Relaxed surfaces of SmZr2N3 (C2/m)

Miller indices refer to the conventional cell with roughly a = 5.8 Å, b = 10.0 Å, c = 5.8 Å, beta = 109.4°. A slab's termination, or an adsorbate's site, needn't be the most stable one. Unless it was free, the lattice is the bulk crystal's, which may come from another functional.

A (131) slab (24 N, 8 Sm and 16 Zr atoms), relaxed in RPBE:
48
Lattice="7.5439 0 0 3.0581 9.0286 0 0 0 22.8078" pbc="T T F"
N 6.306 0.414 7.804
N 4.904 3.261 7.789
Sm 5.683 5.603 7.773
Sm 4.189 8.692 7.772
N 1.895 1.988 7.907
N 8.037 4.854 7.896
N 3.284 6.327 7.881
N 6.596 7.966 7.878
Zr 4.211 1.141 8.024
Zr 2.589 4.126 8.006
Zr 8.706 7.131 7.997
Zr 7.195 2.642 8.06
N 8.695 7.065 10.045
N 2.565 4.171 10.061
N 4.065 1.078 10.151
N 7.296 2.685 10.175
N 5.716 5.739 10.157
Zr 3.503 6.428 10.244
Zr 6.414 7.905 10.243
N 4.294 8.632 10.166
Sm 6.448 0.372 10.286
Zr 1.905 1.83 10.268
Sm 4.924 3.411 10.281
Zr 7.904 4.905 10.263
Zr 7.247 2.635 12.545
Sm 2.684 4.129 12.527
Zr 5.702 5.709 12.54
Sm 8.703 7.168 12.522
Zr 4.105 1.112 12.564
N 7.856 4.854 12.632
N 6.372 7.936 12.642
Zr 4.252 8.663 12.564
N 1.891 1.801 12.651
N 5.043 3.369 12.747
N 3.543 6.462 12.657
N 6.457 0.475 12.763
Zr 7.957 4.898 14.747
Zr 6.445 0.409 14.811
Zr 5.019 3.414 14.802
Zr 3.397 6.398 14.784
N 4.324 1.213 14.926
N 7.115 2.686 14.912
N 5.713 5.552 14.901
N 4.07 8.602 14.929
Sm 1.925 1.936 15.035
N 2.704 4.279 15.019
N 8.846 7.126 15.004
Sm 6.477 7.877 15.036

A (131) slab with H added as an adsorbate (1 H, 24 N, 8 Sm and 16 Zr atoms), relaxed in RPBE with the first 24 atoms held:
49
Lattice="7.5439 0 0 3.0581 9.0286 0 0 0 22.8078" pbc="T T F"
N 4.904 3.261 6.539
Sm 5.683 5.603 6.523
Sm 4.189 8.692 6.522
N 6.306 0.414 6.554
N 8.037 4.854 6.646
N 3.284 6.327 6.631
N 6.596 7.966 6.628
N 1.895 1.988 6.657
Zr 8.706 7.131 6.747
Zr 4.211 1.141 6.774
Zr 7.195 2.642 6.81
Zr 2.589 4.126 6.756
N 2.565 4.171 8.811
N 8.695 7.065 8.795
N 4.065 1.078 8.901
N 7.296 2.685 8.925
N 5.716 5.739 8.907
N 4.294 8.632 8.916
Sm 6.448 0.372 9.036
Zr 1.905 1.83 9.018
Sm 4.924 3.411 9.031
Zr 7.904 4.905 9.013
Zr 3.503 6.428 8.994
Zr 6.414 7.905 8.993
Zr 4.092 1.102 11.339
Zr 7.265 2.626 11.296
Sm 2.678 4.114 11.29
Zr 5.708 5.73 11.301
Sm 8.688 7.171 11.278
Zr 4.254 8.662 11.342
N 1.892 1.797 11.429
N 7.858 4.854 11.412
N 3.537 6.453 11.412
N 6.364 7.94 11.421
N 6.455 0.474 11.501
N 5.051 3.386 11.501
Zr 6.449 0.417 13.545
Zr 5.027 3.417 13.547
Zr 7.957 4.898 13.522
Zr 3.384 6.396 13.533
N 4.356 1.236 13.554
N 5.721 5.573 13.65
N 4.028 8.575 13.565
N 7.134 2.679 13.666
N 2.703 4.257 13.77
N 8.825 7.118 13.761
Sm 1.959 1.88 13.976
Sm 6.451 7.933 13.982
H 2.675 0.384 15.636

A (131) slab with H added as an adsorbate (1 H, 24 N, 8 Sm and 16 Zr atoms), relaxed in RPBE with the first 24 atoms held:
49
Lattice="7.5439 0 0 3.0581 9.0286 0 0 0 22.8078" pbc="T T F"
N 4.904 3.261 6.539
Sm 5.683 5.603 6.523
Sm 4.189 8.692 6.522
N 6.306 0.414 6.554
N 8.037 4.854 6.646
N 3.284 6.327 6.631
N 6.596 7.966 6.628
N 1.895 1.988 6.657
Zr 8.706 7.131 6.747
Zr 4.211 1.141 6.774
Zr 7.195 2.642 6.81
Zr 2.589 4.126 6.756
N 2.565 4.171 8.811
N 8.695 7.065 8.795
N 4.065 1.078 8.901
N 7.296 2.685 8.925
N 5.716 5.739 8.907
N 4.294 8.632 8.916
Sm 6.448 0.372 9.036
Zr 1.905 1.83 9.018
Sm 4.924 3.411 9.031
Zr 7.904 4.905 9.013
Zr 3.503 6.428 8.994
Zr 6.414 7.905 8.993
Zr 4.093 1.088 11.318
Zr 7.247 2.634 11.284
Sm 2.699 4.159 11.284
Zr 5.694 5.724 11.314
Sm 8.713 7.166 11.286
N 1.891 1.806 11.391
N 7.863 4.853 11.389
N 6.357 7.928 11.437
Zr 4.226 8.645 11.36
N 6.434 0.48 11.516
N 5.041 3.362 11.499
N 3.554 6.469 11.458
Zr 7.95 4.874 13.497
N 5.799 5.496 13.54
Zr 6.427 0.445 13.562
Zr 5.017 3.411 13.551
N 4.046 8.685 13.561
N 4.295 1.196 13.672
N 7.109 2.674 13.663
Zr 3.366 6.415 13.737
Sm 1.927 1.939 13.781
N 2.738 4.281 13.764
N 8.822 7.103 13.785
Sm 6.401 7.829 13.915
H 4.409 6.801 15.445

A (10-1) slab (24 N, 8 Sm and 16 Zr atoms), relaxed in RPBE:
48
Lattice="6.7532 0 0 0 10.08 0 0 0 22.8014" pbc="T T F"
Sm 6.748 1.722 7.773
N 1.755 3.444 7.79
N 1.755 6.636 7.79
Sm 6.748 8.358 7.773
N 1.844 0 7.89
N 4.893 0 7.856
N 5.002 3.444 7.901
N 5.002 6.636 7.901
Zr 3.378 1.662 7.991
Zr 3.375 5.04 8.033
Zr 6.719 5.04 8.048
Zr 3.378 8.418 7.991
N 3.423 1.621 10.04
N 3.423 8.459 10.04
N 6.673 1.613 10.149
N 6.673 8.467 10.149
Zr 1.606 0 10.241
N 3.494 5.04 10.158
N 6.61 5.04 10.176
Zr 5.09 0 10.252
Zr 5.069 3.35 10.266
Sm 1.658 3.35 10.28
Sm 1.658 6.73 10.28
Zr 5.069 6.73 10.266
Sm 3.355 1.69 12.521
Zr 6.697 1.69 12.536
Zr 6.676 5.04 12.549
Sm 3.355 8.39 12.521
Zr 6.697 8.39 12.536
N 1.519 0 12.643
N 5.156 0 12.626
Zr 3.406 5.04 12.56
N 5.093 3.427 12.653
N 5.093 6.653 12.653
N 1.59 3.419 12.762
N 1.59 6.661 12.762
Zr 1.638 0 14.769
Zr 5.047 0 14.753
Zr 1.635 3.378 14.81
Zr 1.635 6.702 14.81
N 0.011 1.596 14.9
N 0.12 5.04 14.945
N 3.169 5.04 14.912
N 0.011 8.484 14.9
N 3.258 1.596 15.011
Sm 5.018 3.318 15.028
Sm 5.018 6.762 15.028
N 3.258 8.484 15.011

A (10-1) slab with H added as an adsorbate (1 H, 24 N, 8 Sm and 16 Zr atoms), relaxed in RPBE with the first 24 atoms held:
49
Lattice="6.7532 0 0 0 10.08 0 0 0 22.8014" pbc="T T F"
Sm 6.748 1.722 6.523
N 1.755 3.444 6.54
N 1.755 6.636 6.54
Sm 6.748 8.358 6.523
N 1.844 0 6.64
N 4.893 0 6.606
Zr 3.378 1.662 6.741
N 5.002 3.444 6.651
N 5.002 6.636 6.651
Zr 3.378 8.418 6.741
Zr 3.375 5.04 6.783
Zr 6.719 5.04 6.798
N 3.423 1.621 8.79
N 3.423 8.459 8.79
N 6.673 1.613 8.899
N 3.494 5.04 8.908
N 6.61 5.04 8.926
N 6.673 8.467 8.899
Zr 1.606 0 8.991
Zr 5.09 0 9.002
Zr 5.069 3.35 9.016
Sm 1.658 3.35 9.03
Sm 1.658 6.73 9.03
Zr 5.069 6.73 9.016
Sm 3.362 1.699 11.284
Zr 6.684 1.704 11.298
Zr 3.426 5.039 11.329
Zr 6.666 5.039 11.33
Sm 3.362 8.379 11.284
Zr 6.684 8.375 11.297
N 5.154 -0.001 11.412
N 5.089 3.435 11.434
N 5.089 6.644 11.434
N 1.514 10.079 11.415
N 1.583 3.402 11.499
N 1.583 6.676 11.499
Zr 5.049 0.002 13.529
Zr 1.626 3.381 13.542
N 3.13 5.039 13.546
Zr 1.626 6.697 13.541
Zr 1.638 10.077 13.531
N 0.155 5.038 13.584
N 6.746 1.606 13.653
N 6.747 8.472 13.653
N 3.263 1.6 13.766
N 3.26 8.477 13.765
Sm 5.005 3.38 13.971
Sm 5.006 6.699 13.97
H 4.991 5.041 15.619

A (10-1) slab with H added as an adsorbate (1 H, 24 N, 8 Sm and 16 Zr atoms), relaxed in RPBE with the first 24 atoms held:
49
Lattice="6.7532 0 0 0 10.08 0 0 0 22.8014" pbc="T T F"
Sm 6.748 1.722 6.523
N 1.755 3.444 6.54
N 1.755 6.636 6.54
Sm 6.748 8.358 6.523
N 1.844 0 6.64
N 4.893 0 6.606
Zr 3.378 1.662 6.741
N 5.002 3.444 6.651
N 5.002 6.636 6.651
Zr 3.378 8.418 6.741
Zr 3.375 5.04 6.783
Zr 6.719 5.04 6.798
N 3.423 1.621 8.79
N 3.423 8.459 8.79
N 6.673 1.613 8.899
N 3.494 5.04 8.908
N 6.61 5.04 8.926
N 6.673 8.467 8.899
Zr 1.606 0 8.991
Zr 5.09 0 9.002
Zr 5.069 3.35 9.016
Sm 1.658 3.35 9.03
Sm 1.658 6.73 9.03
Zr 5.069 6.73 9.016
Sm 3.365 1.681 11.281
Zr 6.679 1.671 11.3
Zr 6.669 5.05 11.312
Zr 3.422 5.051 11.325
Sm 3.368 8.395 11.272
Zr 6.689 8.4 11.305
N 1.517 0.001 11.398
N 5.161 0.002 11.419
N 5.09 3.429 11.425
N 5.094 6.653 11.45
N 1.59 3.412 11.526
N 1.6 6.651 11.498
Zr 1.647 6.713 13.542
N 0.083 8.433 13.527
Zr 1.622 10.048 13.522
Zr 1.631 3.376 13.565
Zr 5.006 0.019 13.688
N 0.002 1.6 13.656
N 0.113 5.046 13.698
N 3.186 5.052 13.658
N 3.167 8.442 13.678
N 3.276 1.578 13.771
Sm 5.022 3.342 13.806
Sm 5.025 6.849 13.91
H 5.118 9.133 15.451
